Relaxed crystal structures

Zr2AuZn16 (R3m), relaxed in r2SCAN:
{"group": "R3m", "cell": {"a": 8.74, "c": 12.791}, "sites": [["Zr", "3a", 0, 0, 0], ["Zr", "3a", 0, 0, 0.326], ["Au", "3a", 0, 0, 0.5629], ["Zn", "3a", 0, 0, 0.7697], ["Zn", "9b", 0.1601, 0.8399, 0.1497], ["Zn", "9b", 0.1686, 0.8314, 0.4983], ["Zn", "9b", 0.1726, 0.8274, 0.8468], ["Zn", "18c", 0.0313, 0.3641, 0.3313]]}

Zr4Au3 (I4/mmm), relaxed in r2SCAN:
{"group": "I4/mmm", "cell": {"a": 3.461, "c": 23.903}, "sites": [["Zr", "4e", 0, 0, 0.1549], ["Zr", "4e", 0, 0, 0.427], ["Au", "2a", 0, 0, 0], ["Au", "4e", 0, 0, 0.2841]]}

Zr13Zn2 (P-1), relaxed in r2SCAN:
{"group": "P-1", "cell": {"a": 5.892, "b": 7.849, "c": 8.024, "alpha": 65.03, "beta": 80.87, "gamma": 81.92}, "sites": [["Zr", "1a", 0, 0, 0], ["Zr", "2i", 0.1061, 0.437, 0.7445], ["Zr", "2i", 0.2016, 0.1981, 0.2015], ["Zr", "2i", 0.2814, 0.6259, 0.9756], ["Zr", "2i", 0.2929, 0.9534, 0.6277], ["Zr", "2i", 0.3933, 0.3963, 0.4019], ["Zr", "2i", 0.4724, 0.8319, 0.1828], ["Zn", "2i", 0.0796, 0.773, 0.4328]]}
